Relaxed crystal structures

RbAsH2 (Pmmn), relaxed in r2SCAN+rVV10:
{"group": "Pmmn", "origin": 2, "cell": {"a": 4.561, "b": 5.664, "c": 7.303}, "sites": [["Rb", "2a", 0.25, 0.25, 0.2458], ["As", "2a", 0.25, 0.25, 0.7662], ["H", "4f", 0.0097, 0.25, 0.6209]]}

Rb2MoAs2O9 (P-1), relaxed in r2SCAN+rVV10:
{"group": "P-1", "cell": {"a": 7.391, "b": 7.382, "c": 9.1, "alpha": 69.79, "beta": 76.29, "gamma": 85.36}, "sites": [["Rb", "2i", 0.0874, 0.2129, 0.1287], ["Rb", "2i", 0.1834, 0.3368, 0.6256], ["Mo", "2i", 0.4324, 0.7348, 0.7583], ["As", "2i", 0.3177, 0.8428, 0.4124], ["As", "2i", 0.3312, 0.6934, 0.135], ["O", "2i", 0.1102, 0.7461, 0.4788], ["O", "2i", 0.1286, 0.7934, 0.1133], ["O", "2i", 0.2745, 0.5482, 0.855], ["O", "2i", 0.2897, 0.9324, 0.7245], ["O", "2i", 0.325, 0.083, 0.3587], ["O", "2i", 0.3279, 0.4553, 0.2388], ["O", "2i", 0.4439, 0.797, 0.237], ["O", "2i", 0.4602, 0.7217, 0.5387], ["O", "2i", 0.4929, 0.747, 0.9566]]}

Rb7NbAs4 (Pmn21), relaxed in r2SCAN+rVV10:
{"group": "Pmn2_1", "cell": {"a": 10.504, "b": 9.487, "c": 8.528}, "sites": [["Rb", "2a", 0, 0.0385, 0], ["Rb", "2a", 0, 0.3439, 0.2059], ["Rb", "2a", 0, 0.9107, 0.4694], ["Rb", "4b", 0.208, 0.5337, 0.4896], ["Rb", "4b", 0.2116, 0.1675, 0.6647], ["Nb", "2a", 0, 0.6787, 0.8676], ["As", "2a", 0, 0.423, 0.7921], ["As", "2a", 0, 0.6868, 0.1591], ["As", "4b", 0.199, 0.8068, 0.7747]]}

RbNbO(AsO4)Cl (P4/nmm), relaxed in r2SCAN+rVV10:
{"group": "P4/nmm", "origin": 2, "cell": {"a": 6.662, "c": 7.643}, "sites": [["Rb", "2a", 0.75, 0.25, 0], ["Nb", "2c", 0.25, 0.25, 0.3982], ["As", "2b", 0.75, 0.25, 0.5], ["O", "2c", 0.25, 0.25, 0.6217], ["O", "8i", 0.25, 0.5526, 0.3627], ["Cl", "2c", 0.25, 0.25, 0.0493]]}
